Relaxed structures from a DFT study of interstitial O in amorphous InGaZnO4

They can include metastable forms and reference structures, such as a clean host or a free molecule. Learned potentials proposed many of the starting structures, and made any amorphous part.

A periodic cell (Ga24In24O97Zn24), relaxed in r2SCAN:
169
Lattice="12.747 0 0 0 12.747 0 0 0 12.747" pbc="T T T"
O 2.599 4.333 0.026
In 8.657 1.842 0.115
O 6.779 2.966 0.093
O 9.905 3.483 0.237
In 7.035 10.149 0.163
O 8.25 12.281 0.23
O 6.791 5.751 0.311
O 10.407 6.948 0.326
O 3.805 6.974 0.268
Zn 5.069 2.062 0.492
Ga 9.999 11.503 0.511
O 5.971 8.365 0.6
O 11.333 0.039 0.66
O 9.05 9.635 0.67
In 3.359 11.626 0.684
In 0.187 3.212 0.821
O 0.98 6.699 1.122
O 1.53 12.587 1.168
Zn 3.903 8.699 1.318
O 3.95 0.841 1.516
O 12.61 10.226 1.478
Zn 6.974 7.122 1.692
Zn 3.357 4.043 1.782
Zn 6.713 4.27 1.778
Zn 10.109 3.982 2.06
Ga 10.342 6.942 2.146
O 8.172 1.71 2.168
O 5.065 3.282 2.168
Zn 12.453 12.152 2.17
O 11.579 2.7 2.346
O 1.761 2.973 2.251
Ga 2.158 1.138 2.389
O 7.016 10.377 2.369
O 3.856 10.455 2.445
O 9.647 11.467 2.492
In 7.774 12.471 2.462
O 11.266 5.472 2.652
O 8.545 7.277 2.735
O 8.32 4.411 2.902
In 8.95 9.416 2.853
O 3.426 7.813 3.007
O 10.904 8.464 3.003
In 1.502 6.857 3.113
Ga 12.378 9.525 3.145
Zn 5.036 1.605 3.24
O 6.17 6.08 3.212
Ga 5.456 10.648 3.336
O 2.998 5.197 3.409
O 0.554 0.818 3.457
O 5.88 12.463 3.581
Ga 4.445 6.435 3.699
O 3.185 1.539 4.001
O 1.098 8.794 4.003
O 11.975 11.116 3.972
Ga 11.904 2.128 4.062
In 8.358 2.566 4.116
Ga 7.989 5.881 4.186
Zn 2.943 9.653 4.183
O 8.331 0.292 4.576
In 2.257 3.482 4.562
In 10.049 11.747 4.6
In 11.423 5.208 4.719
O 5.092 9.554 4.743
O 6.374 2.049 4.816
O 10.244 3.295 4.766
O 0.513 6.268 4.873
O 8.93 9.838 4.883
O 0.223 3.4 5.042
O 9.671 6.342 5.001
O 2.274 11.503 5.03
Zn 0.337 12.36 4.985
O 11.231 0.768 5.143
Ga 6.56 0.218 5.359
Ga 3.12 0.354 5.424
O 7.584 4.508 5.517
O 4.451 6.912 5.461
O 3.924 3.653 5.818
O 7.342 7.205 5.828
Zn 5.84 3.585 5.869
Ga 5.743 8.219 5.852
O 4.762 12.667 6.033
In 9.496 8.153 6.075
O 11.53 8.934 6.136
In 0.557 7.906 6.154
O 2.138 1.334 6.636
Zn 9.585 3.849 6.617
Zn 3.747 5.538 6.583
O 2.222 9.087 6.645
O 10.069 11.625 6.708
O 11.412 4.881 6.889
Zn 1.796 10.916 6.864
O 0.112 12.027 6.935
O 1.871 4.489 7.032
O 6.996 12.15 7.015
Ga 0.155 3.75 7.066
Ga 7.302 5.701 7.095
Zn 11.662 10.507 7.183
In 10.776 0.837 7.268
O 5.618 4.95 7.369
O 9.208 2.137 7.512
Ga 8.458 11.2 7.463
O 5.532 8.842 7.557
O 12.436 2.063 7.698
In 3.171 2.858 7.806
O 8.397 9.404 7.805
O 10.154 7.241 8.006
Ga 1.05 0.609 8.114
O 8.647 4.797 8.059
In 5.091 12.34 8.053
O 3.434 6.782 8.196
In 3.592 8.886 8.236
O 4.786 1.671 8.342
O 0.325 7.145 8.275
Ga 11.566 5.954 8.506
O 2.312 11.92 8.463
O 7.001 6.789 8.799
O 0.119 4.458 9.009
Zn 9.99 9.001 8.952
In 1.81 5.685 9.055
O 11.699 9.939 9.09
In 5.095 5.879 9.204
O 4.608 10.657 9.234
O 9.008 11.707 9.211
O 10.261 12.48 9.212
O 1.886 1.945 9.314
In 6.801 8.876 9.327
In 8.724 2.867 9.422
O 3.465 4.345 9.366
O 12.579 0.305 9.633
In 8.905 6.317 9.608
Zn 0.287 8.5 9.759
O 2.151 9.326 9.758
O 6.672 3.323 9.926
Ga 5.554 1.916 10.002
In 12.612 2.502 9.992
O 6.033 0.123 10.065
Ga 2.094 11.167 10.148
O 10.676 3.076 10.219
Ga 11.629 11.503 10.206
O 10.895 5.975 10.277
O 8.845 8.303 10.421
O 5.071 7.87 10.543
O 6.912 10.438 10.78
Zn 7.945 12.308 10.753
O 8.481 1.379 10.891
O 1.973 6.71 10.921
Ga 5.145 11.424 10.869
Zn 2.551 1.323 11.044
O 8.616 4.745 10.966
Zn 3.683 4.019 11.238
O 5.286 5.23 11.177
Zn 3.183 8.343 11.221
O 3.233 12.187 11.214
O 0.565 11.176 11.252
O 4.307 2.165 11.403
Ga 10.526 4.434 11.482
Ga 6.929 4.341 11.6
O 12.358 8.346 11.587
O 10.513 10.819 11.559
O 0.783 1.918 11.928
In 10.248 8.71 11.941
O 12.298 4.636 12.227
Ga 5.463 6.877 12.186
Zn 0.221 0.077 12.358
Zn 12.247 6.561 12.463
Ga 2.221 6.119 12.648
Zn 0.714 9.646 12.645
O 2.714 9.607 12.686
O 5.304 11.329 12.694

A periodic cell (Ga24In24O97Zn24), relaxed in HSE06:
169
Lattice="12.747 0 0 0 12.747 0 0 0 12.747" pbc="T T T"
O 2.681 4.36 0.023
In 8.641 1.856 0.117
O 6.774 2.971 0.09
O 9.905 3.475 0.231
O 3.794 7.029 0.189
In 7.029 10.149 0.158
O 8.242 12.277 0.232
O 6.764 5.747 0.314
O 10.415 6.975 0.345
Zn 5.046 2.073 0.496
Ga 9.988 11.508 0.502
O 5.986 8.362 0.59
O 11.34 0.012 0.664
O 9.043 9.645 0.662
In 3.364 11.631 0.685
In 0.132 3.176 0.81
O 1.005 6.671 1.142
O 1.545 12.595 1.159
Zn 3.901 8.702 1.31
O 3.95 0.831 1.542
O 12.651 10.215 1.505
Zn 6.967 7.11 1.696
Zn 3.312 4.024 1.822
Zn 6.69 4.269 1.778
Zn 10.095 3.986 2.054
O 8.166 1.692 2.156
O 1.715 2.956 2.185
O 5.045 3.278 2.16
Ga 10.333 6.949 2.16
Zn 12.47 12.132 2.163
O 11.548 2.683 2.342
Ga 2.148 1.154 2.386
O 3.87 10.45 2.446
O 7.017 10.38 2.365
O 9.64 11.462 2.49
In 7.777 12.462 2.459
O 11.236 5.472 2.666
O 8.539 7.287 2.735
In 8.952 9.42 2.842
O 8.299 4.4 2.909
O 3.429 7.77 2.979
O 10.902 8.474 2.996
In 1.508 6.845 3.129
O 6.166 6.078 3.226
Ga 12.382 9.518 3.159
Zn 5.02 1.615 3.254
Ga 5.466 10.647 3.34
O 0.551 0.807 3.448
O 2.985 5.171 3.469
O 5.889 12.458 3.583
Ga 4.442 6.419 3.715
O 3.159 1.588 4.017
Ga 11.911 2.117 4.046
O 1.113 8.786 4.002
O 11.97 11.105 3.981
In 8.369 2.545 4.089
Ga 7.987 5.873 4.19
Zn 2.938 9.675 4.154
O 8.337 0.286 4.56
In 10.05 11.742 4.589
In 2.26 3.509 4.69
In 11.409 5.196 4.721
O 5.096 9.551 4.742
O 6.401 2.056 4.811
O 10.22 3.292 4.765
O 0.481 6.288 4.868
O 8.95 9.829 4.869
O 0.206 3.392 5.025
O 9.669 6.348 4.991
O 2.291 11.523 5.031
Zn 0.334 12.357 4.978
O 11.221 0.769 5.128
Ga 6.568 0.226 5.346
Ga 3.124 0.378 5.424
O 7.595 4.53 5.543
O 4.456 6.914 5.465
O 7.346 7.222 5.842
O 3.972 3.643 5.878
Zn 5.882 3.583 5.899
Ga 5.743 8.223 5.859
O 4.769 12.71 6.037
In 9.508 8.153 6.058
O 11.534 8.928 6.149
In 0.551 7.905 6.162
O 2.142 1.336 6.647
Zn 9.552 3.852 6.613
Zn 3.8 5.535 6.612
O 2.193 9.087 6.682
O 10.062 11.637 6.693
O 11.405 4.868 6.883
Zn 1.802 10.928 6.856
O 0.112 12.025 6.922
O 1.861 4.424 6.96
O 6.998 12.145 6.995
Ga 0.136 3.733 7.068
Ga 7.321 5.729 7.112
In 10.76 0.845 7.241
Zn 11.651 10.518 7.181
O 5.644 4.984 7.4
O 9.21 2.141 7.528
Ga 8.462 11.209 7.46
O 5.517 8.822 7.571
O 12.42 2.045 7.691
In 3.169 2.846 7.83
O 8.398 9.421 7.812
O 10.149 7.232 7.987
In 5.12 12.357 8.044
Ga 1.038 0.598 8.115
O 8.647 4.803 8.077
O 3.417 6.784 8.201
In 3.584 8.889 8.24
O 0.322 7.13 8.273
O 4.779 1.663 8.372
Ga 11.562 5.946 8.488
O 2.28 11.912 8.472
O 7.025 6.809 8.814
Zn 9.995 8.979 8.938
O 0.139 4.443 8.983
In 1.803 5.685 9.062
O 11.695 9.936 9.084
In 5.1 5.931 9.201
O 4.603 10.691 9.206
O 9.007 11.758 9.189
O 10.253 12.472 9.186
O 1.873 1.943 9.31
O 3.457 4.363 9.345
In 6.817 8.878 9.319
In 8.742 2.857 9.435
O 12.574 0.299 9.633
In 8.918 6.314 9.615
Zn 0.29 8.496 9.767
O 2.167 9.324 9.77
O 6.703 3.29 9.945
Ga 5.565 1.905 10.019
In 12.606 2.481 9.977
O 6.049 0.119 10.076
O 10.689 3.082 10.214
Ga 2.092 11.166 10.152
Ga 11.622 11.5 10.194
O 10.899 5.954 10.252
O 8.877 8.294 10.424
O 5.081 7.875 10.523
O 6.905 10.421 10.774
Zn 7.953 12.312 10.76
O 8.521 1.376 10.907
O 1.941 6.696 10.922
Ga 5.145 11.419 10.855
Zn 2.547 1.324 11.039
O 8.624 4.758 10.978
O 5.322 5.247 11.14
Zn 3.723 4.035 11.216
Zn 3.176 8.334 11.236
O 0.559 11.174 11.242
O 3.231 12.187 11.212
O 4.306 2.169 11.399
Ga 10.534 4.431 11.478
Ga 6.939 4.341 11.596
O 12.35 8.35 11.595
O 10.507 10.823 11.552
O 0.758 1.919 11.913
In 10.25 8.718 11.947
Ga 5.473 6.888 12.169
O 12.284 4.639 12.253
Zn 0.224 0.071 12.356
Zn 12.25 6.569 12.503
Ga 2.228 6.111 12.644
Zn 0.714 9.659 12.643
O 2.714 9.632 12.691
O 5.295 11.312 12.677

A periodic cell (Ga24In24O97Zn24, charge -1, net moment 1 μB), relaxed in r2SCAN:
169
Lattice="12.747 0 0 0 12.747 0 0 0 12.747" pbc="T T T"
In 8.749 1.789 0.067
In 7.013 10.002 0.082
O 9.888 3.509 0.222
O 8.278 12.325 0.195
O 10.463 6.959 0.272
O 6.977 5.465 0.423
Zn 5.087 2.021 0.484
O 6.253 8.094 0.457
Ga 10.002 11.529 0.523
O 9.054 9.659 0.636
In 3.333 11.673 0.595
O 11.266 0.151 0.661
In 0.329 3.291 0.755
O 1.009 6.782 1.115
O 1.528 12.719 1.057
Zn 3.441 8.792 1.316
O 12.641 10.377 1.414
O 4.004 0.788 1.496
O 4.534 5.803 1.534
Zn 7.256 6.964 1.659
Zn 6.897 3.999 1.78
Zn 3.459 4.146 1.788
Zn 10.203 3.994 2.032
O 8.178 1.724 2.145
Ga 10.499 6.976 2.092
Zn 12.467 12.272 2.124
O 1.891 3 2.153
O 5.153 3.197 2.171
Ga 2.237 1.18 2.339
O 11.696 2.737 2.285
O 7.011 10.364 2.27
O 3.809 10.499 2.368
In 7.788 12.461 2.409
O 9.666 11.477 2.474
O 11.37 5.489 2.628
O 8.745 7.285 2.719
In 8.999 9.417 2.802
O 8.425 4.37 2.949
O 11.015 8.534 2.892
O 3.388 7.833 2.969
In 1.51 6.807 3.146
Ga 12.471 9.598 3.058
Ga 5.44 10.655 3.215
Zn 5.128 1.582 3.267
O 6.394 6.228 3.324
O 0.64 0.859 3.415
Ga 4.538 6.418 3.464
O 2.964 5.191 3.557
O 5.935 12.451 3.57
O 12.026 11.162 3.916
O 3.263 1.557 3.976
Ga 11.975 2.164 4.018
O 1.13 8.824 3.969
In 8.471 2.511 4.112
Ga 8.056 5.871 4.216
Zn 3.011 9.601 4.243
O 8.398 0.269 4.54
In 2.348 3.478 4.647
O 5.098 9.565 4.629
In 10.108 11.739 4.609
In 11.438 5.237 4.697
O 6.49 2.048 4.845
O 10.319 3.304 4.754
O 8.997 9.859 4.821
O 0.489 6.321 4.904
Zn 0.449 12.361 4.891
O 0.276 3.448 4.975
O 9.71 6.372 5.017
O 2.387 11.519 5.007
O 11.281 0.798 5.082
O 4.535 6.894 5.28
Ga 6.677 0.209 5.374
Ga 3.241 0.358 5.39
O 7.675 4.529 5.593
Ga 5.766 8.214 5.731
O 4.055 3.617 5.873
Zn 5.958 3.597 5.909
O 7.407 7.258 5.885
O 4.885 12.688 6.029
In 0.575 7.981 6.128
In 9.494 8.207 6.072
O 11.536 8.988 6.109
Zn 3.882 5.566 6.472
O 2.249 1.373 6.57
Zn 9.575 3.91 6.598
O 2.295 9.102 6.6
O 10.151 11.723 6.748
Zn 1.896 10.927 6.847
O 0.208 12.039 6.804
O 1.932 4.45 6.944
O 11.411 4.914 6.861
Ga 0.193 3.839 6.976
Ga 7.331 5.771 7.143
Zn 11.729 10.561 7.137
O 7.16 12.282 7.11
In 10.875 0.916 7.229
O 5.66 5.016 7.422
O 5.547 8.938 7.388
O 9.284 2.174 7.508
O 12.548 2.141 7.558
Ga 8.619 11.355 7.715
In 3.216 2.893 7.82
O 8.418 9.519 7.791
Ga 1.064 0.655 7.936
O 3.395 6.749 8.014
O 10.139 7.268 7.984
In 5.23 12.412 8.048
O 8.672 4.833 8.102
O 0.311 7.197 8.221
In 3.666 8.86 8.249
O 4.785 1.686 8.419
O 2.249 11.991 8.433
Ga 11.561 5.998 8.473
O 7.017 6.853 8.83
O 0.147 4.507 8.933
Zn 9.978 9.025 8.922
In 1.821 5.738 8.974
O 11.668 9.988 9.028
O 4.646 10.764 9.149
O 11.938 0.358 9.196
In 5.058 6.015 9.232
In 6.754 8.951 9.186
O 1.808 1.877 9.27
O 9.39 11.717 9.349
In 8.747 2.928 9.403
O 3.47 4.392 9.377
In 8.915 6.371 9.64
Zn 0.275 8.569 9.685
O 2.107 9.42 9.69
In 12.582 2.536 9.863
O 6.679 3.345 9.943
O 4.79 8.08 10.027
Ga 11.262 11.569 10.032
O 6.126 0.161 10.132
Ga 5.575 1.929 10.071
Ga 2.055 11.245 10.103
O 10.702 3.172 10.175
O 10.928 6.027 10.261
O 8.875 8.348 10.411
O 6.936 10.43 10.718
Zn 8.083 12.287 10.679
O 8.651 1.374 10.812
O 1.845 6.762 10.842
Ga 5.192 11.421 10.818
Zn 2.528 1.344 11.018
O 8.646 4.764 10.951
Zn 3.152 8.439 11.126
O 0.456 11.439 11.056
Zn 3.688 4.066 11.24
O 5.314 5.329 11.246
O 3.251 12.23 11.156
O 4.27 2.204 11.411
Ga 10.545 4.478 11.488
O 12.342 8.441 11.516
Ga 6.977 4.304 11.61
O 10.59 10.848 11.618
O 0.733 1.963 11.8
In 10.246 8.735 11.919
O 12.301 4.699 12.226
Zn 0.117 0.165 12.317
Zn 12.295 6.634 12.336
Zn 0.559 9.88 12.466
Ga 2.176 6.194 12.572
O 2.541 9.751 12.582
O 5.257 11.158 12.627
O 6.805 2.804 12.734
O 2.541 4.414 12.713
Ga 5.39 6.522 12.707
O 3.676 7.323 12.697

A periodic cell (Ga24In24O97Zn24, charge -1, net moment 1 μB), relaxed in HSE06:
169
Lattice="12.747 0 0 0 12.747 0 0 0 12.747" pbc="T T T"
In 8.734 1.799 0.065
In 7.014 10.007 0.073
O 9.899 3.495 0.216
O 8.286 12.345 0.2
O 10.47 6.99 0.295
O 6.946 5.46 0.427
O 6.284 8.097 0.433
Zn 5.068 2.02 0.483
Ga 9.999 11.541 0.517
O 9.052 9.681 0.63
In 3.34 11.667 0.596
O 11.282 0.133 0.666
In 0.251 3.239 0.749
O 1.031 6.758 1.126
O 1.537 12.703 1.056
Zn 3.451 8.782 1.31
O 12.653 10.353 1.428
O 3.996 0.772 1.51
O 4.612 5.814 1.552
Zn 7.229 6.95 1.674
Zn 6.88 3.979 1.775
Zn 3.425 4.119 1.798
Zn 10.178 3.996 2.031
O 8.177 1.719 2.14
O 1.843 2.974 2.071
Ga 10.474 6.985 2.112
Zn 12.479 12.246 2.12
O 5.137 3.186 2.159
Ga 2.225 1.185 2.329
O 11.657 2.724 2.297
O 7.016 10.376 2.26
O 3.828 10.485 2.369
In 7.795 12.462 2.407
O 9.66 11.479 2.476
O 11.329 5.49 2.639
O 8.721 7.309 2.717
In 8.999 9.429 2.794
O 11.003 8.538 2.902
O 8.398 4.362 2.959
O 3.387 7.802 2.961
Ga 12.463 9.59 3.069
In 1.512 6.806 3.151
Ga 5.456 10.657 3.216
Zn 5.112 1.585 3.271
O 6.378 6.219 3.346
O 0.635 0.85 3.408
Ga 4.53 6.418 3.514
O 2.968 5.17 3.552
O 5.947 12.452 3.57
O 12.017 11.152 3.923
O 3.238 1.597 3.982
Ga 11.984 2.154 4.014
O 1.137 8.82 3.96
In 8.481 2.494 4.096
Ga 8.047 5.862 4.226
Zn 3.009 9.625 4.205
O 8.401 0.268 4.531
O 5.109 9.556 4.619
In 10.106 11.74 4.604
In 2.353 3.505 4.725
In 11.427 5.23 4.696
O 6.512 2.056 4.844
O 10.297 3.306 4.762
O 9.016 9.854 4.813
O 0.472 6.332 4.888
Zn 0.447 12.353 4.883
O 0.271 3.444 4.962
O 9.705 6.376 5.002
O 2.401 11.536 5.006
O 11.273 0.801 5.078
O 4.531 6.901 5.308
Ga 6.681 0.221 5.366
Ga 3.243 0.382 5.387
O 7.675 4.553 5.618
Ga 5.768 8.223 5.741
O 4.081 3.62 5.913
Zn 5.98 3.598 5.927
O 7.408 7.275 5.899
O 4.887 12.72 6.027
In 0.574 7.973 6.132
In 9.506 8.204 6.054
O 11.543 8.975 6.12
Zn 3.908 5.566 6.512
O 2.254 1.374 6.581
Zn 9.56 3.91 6.604
O 2.265 9.099 6.632
O 10.143 11.734 6.74
Zn 1.903 10.936 6.838
O 0.209 12.034 6.793
O 1.928 4.408 6.901
O 11.412 4.912 6.853
Ga 0.183 3.83 6.977
Zn 11.717 10.565 7.133
O 7.158 12.285 7.098
In 10.873 0.918 7.217
Ga 7.345 5.794 7.16
O 5.676 5.048 7.447
O 5.523 8.933 7.395
O 12.542 2.131 7.55
O 9.301 2.177 7.53
Ga 8.617 11.363 7.712
In 3.21 2.882 7.838
O 8.403 9.535 7.799
Ga 1.055 0.645 7.933
O 3.374 6.746 8.034
O 10.128 7.265 7.968
In 5.242 12.424 8.038
O 8.672 4.84 8.119
O 0.306 7.184 8.222
In 3.65 8.855 8.255
O 4.78 1.68 8.435
O 2.228 11.988 8.437
Ga 11.554 5.998 8.457
O 7.033 6.875 8.845
O 0.162 4.494 8.912
Zn 9.964 9.016 8.914
In 1.81 5.739 8.999
O 11.654 9.986 9.021
O 4.644 10.789 9.132
O 11.937 0.35 9.18
In 5.062 6.048 9.224
In 6.743 8.959 9.171
O 1.798 1.874 9.266
O 9.386 11.733 9.339
In 8.762 2.929 9.413
O 3.462 4.4 9.36
In 8.923 6.373 9.65
Zn 0.27 8.574 9.688
O 2.106 9.422 9.688
In 12.579 2.521 9.847
O 6.7 3.326 9.952
O 4.792 8.089 10.014
Ga 11.255 11.564 10.02
O 6.136 0.155 10.13
Ga 5.589 1.92 10.074
Ga 2.054 11.243 10.103
O 10.715 3.162 10.178
O 10.927 6 10.236
O 8.914 8.335 10.426
O 6.927 10.412 10.712
Zn 8.089 12.301 10.675
O 8.656 1.389 10.821
O 1.841 6.752 10.85
Ga 5.195 11.419 10.806
Zn 2.528 1.342 11.011
O 8.653 4.772 10.962
O 0.457 11.431 11.049
Zn 3.154 8.438 11.129
Zn 3.731 4.075 11.216
O 5.351 5.351 11.21
O 3.247 12.226 11.156
O 4.277 2.203 11.401
Ga 10.556 4.47 11.479
O 12.34 8.439 11.524
Ga 6.987 4.303 11.607
O 10.585 10.858 11.612
O 0.711 1.957 11.786
In 10.257 8.75 11.931
O 12.295 4.697 12.248
Zn 0.128 0.148 12.315
Zn 12.296 6.64 12.388
Zn 0.571 9.878 12.472
Ga 2.194 6.193 12.569
O 2.553 9.759 12.594
O 5.261 11.156 12.613
O 6.804 2.807 12.732
O 2.637 4.445 12.71
Ga 5.409 6.556 12.653
O 3.693 7.307 12.712

A periodic cell (Ga24In24O97Zn24, charge -2), relaxed in r2SCAN:
169
Lattice="12.747 0 0 0 12.747 0 0 0 12.747" pbc="T T T"
O 6.745 2.907 0.026
O 2.487 4.418 0.02
In 8.613 1.808 0.082
Ga 5.273 6.471 0.087
O 10.578 6.926 0.103
In 6.987 9.992 0.102
O 8.268 12.323 0.187
O 9.796 3.48 0.25
O 7.024 5.621 0.372
Zn 5.052 2.059 0.537
Ga 9.999 11.565 0.505
O 5.971 8.192 0.619
O 9.032 9.64 0.601
In 3.339 11.672 0.625
O 11.302 0.13 0.668
In 0.37 3.324 0.769
O 1.539 12.743 1.057
O 0.959 6.755 1.211
Zn 3.714 8.745 1.261
O 0.017 10.375 1.421
O 4.003 0.767 1.522
O 4.687 5.678 1.664
Zn 7.217 7.097 1.671
Zn 3.469 4.173 1.836
Zn 6.703 4.214 1.796
Ga 10.622 6.948 1.912
Zn 10.159 3.954 2.044
Zn 12.5 12.252 2.116
O 8.181 1.659 2.156
O 1.901 3.004 2.205
O 11.699 2.723 2.264
O 5.152 3.125 2.257
O 7.049 10.351 2.29
Ga 2.251 1.183 2.355
O 3.867 10.488 2.378
O 9.7 11.441 2.448
In 7.808 12.412 2.434
O 8.854 7.264 2.54
O 11.326 5.433 2.589
O 11.107 8.49 2.793
In 9.09 9.36 2.766
O 8.329 4.356 2.933
O 3.454 7.851 2.955
Ga 12.535 9.575 3.04
In 1.58 6.818 3.163
Ga 5.485 10.634 3.245
Zn 5.139 1.526 3.302
O 0.647 0.846 3.418
Ga 4.594 6.418 3.438
O 6.492 6.466 3.415
O 2.974 5.202 3.623
O 5.952 12.43 3.609
O 12.044 11.128 3.913
O 3.265 1.538 4.005
Ga 11.98 2.156 3.992
O 1.176 8.832 4.01
In 8.436 2.502 4.083
Ga 8.089 5.851 4.182
Zn 3.05 9.606 4.157
O 8.406 0.234 4.547
In 2.358 3.471 4.648
In 11.43 5.254 4.65
In 10.126 11.722 4.591
O 10.286 3.314 4.713
O 5.123 9.564 4.661
O 9.031 9.835 4.778
O 6.514 2.032 4.911
O 0.473 6.33 4.883
Zn 0.465 12.343 4.879
O 0.271 3.439 4.961
O 9.7 6.396 4.976
O 2.402 11.505 5.011
O 11.272 0.798 5.059
O 4.556 6.864 5.284
Ga 6.693 0.195 5.405
Ga 3.242 0.349 5.419
O 7.664 4.559 5.602
Ga 5.779 8.19 5.737
O 4.058 3.599 5.906
Zn 5.961 3.595 5.942
O 7.431 7.297 5.992
In 0.577 7.984 6.107
In 9.477 8.209 6.072
O 11.524 8.975 6.105
O 4.889 12.688 6.059
Zn 3.876 5.561 6.486
O 2.244 1.358 6.597
Zn 9.551 3.911 6.567
O 2.261 9.091 6.681
O 10.146 11.73 6.735
O 11.396 4.914 6.811
Zn 1.9 10.924 6.845
O 0.208 12.039 6.786
Ga 0.181 3.831 6.943
O 1.924 4.448 6.942
Zn 11.727 10.567 7.096
O 7.162 12.29 7.142
In 10.867 0.927 7.204
Ga 7.327 5.782 7.167
O 5.544 8.932 7.394
O 12.534 2.14 7.542
O 9.27 2.179 7.495
O 5.659 5.018 7.451
Ga 8.631 11.377 7.736
In 3.199 2.89 7.837
O 8.427 9.543 7.805
Ga 1.036 0.646 7.956
O 10.132 7.267 7.973
O 8.683 4.836 8.106
O 3.389 6.729 8.062
In 5.228 12.433 8.077
O 0.306 7.194 8.196
In 3.673 8.845 8.26
Ga 11.556 5.997 8.409
O 2.228 11.981 8.442
O 4.779 1.704 8.455
O 0.114 4.492 8.886
O 7.018 6.836 8.883
Zn 9.996 9.028 8.91
In 1.793 5.72 8.991
O 11.667 10.019 8.989
O 11.965 0.364 9.181
In 6.759 8.947 9.182
O 4.642 10.776 9.166
O 1.792 1.881 9.275
In 5.056 5.993 9.277
In 8.714 2.935 9.391
O 3.439 4.385 9.417
O 9.406 11.777 9.351
Zn 0.296 8.622 9.61
In 8.934 6.377 9.651
O 2.137 9.401 9.733
In 12.577 2.561 9.881
O 6.657 3.391 9.958
O 4.82 8.093 10.02
Ga 11.292 11.581 10.029
O 6.119 0.177 10.147
Ga 5.573 1.956 10.109
Ga 2.069 11.243 10.115
O 10.668 3.128 10.178
O 10.964 6 10.213
O 8.904 8.355 10.4
O 6.933 10.422 10.731
Zn 8.089 12.284 10.696
O 8.551 1.407 10.823
Ga 5.192 11.441 10.833
O 8.652 4.769 10.947
O 1.49 6.591 10.905
Zn 2.527 1.346 11.023
O 0.465 11.438 11.053
Zn 3.281 8.555 11.166
O 3.259 12.237 11.162
Zn 3.636 4.075 11.294
O 5.265 5.318 11.302
O 4.257 2.214 11.443
O 12.345 8.539 11.424
Ga 10.489 4.394 11.528
Ga 6.965 4.375 11.628
O 10.567 10.882 11.601
O 0.747 1.965 11.803
Zn 12.284 6.548 11.755
In 10.278 8.765 11.909
O 12.246 4.608 12.181
Zn 0.141 0.166 12.318
Zn 0.635 9.826 12.473
Ga 2.067 6.21 12.632
O 3.585 7.27 12.584
O 2.623 9.776 12.615
O 5.279 11.201 12.643
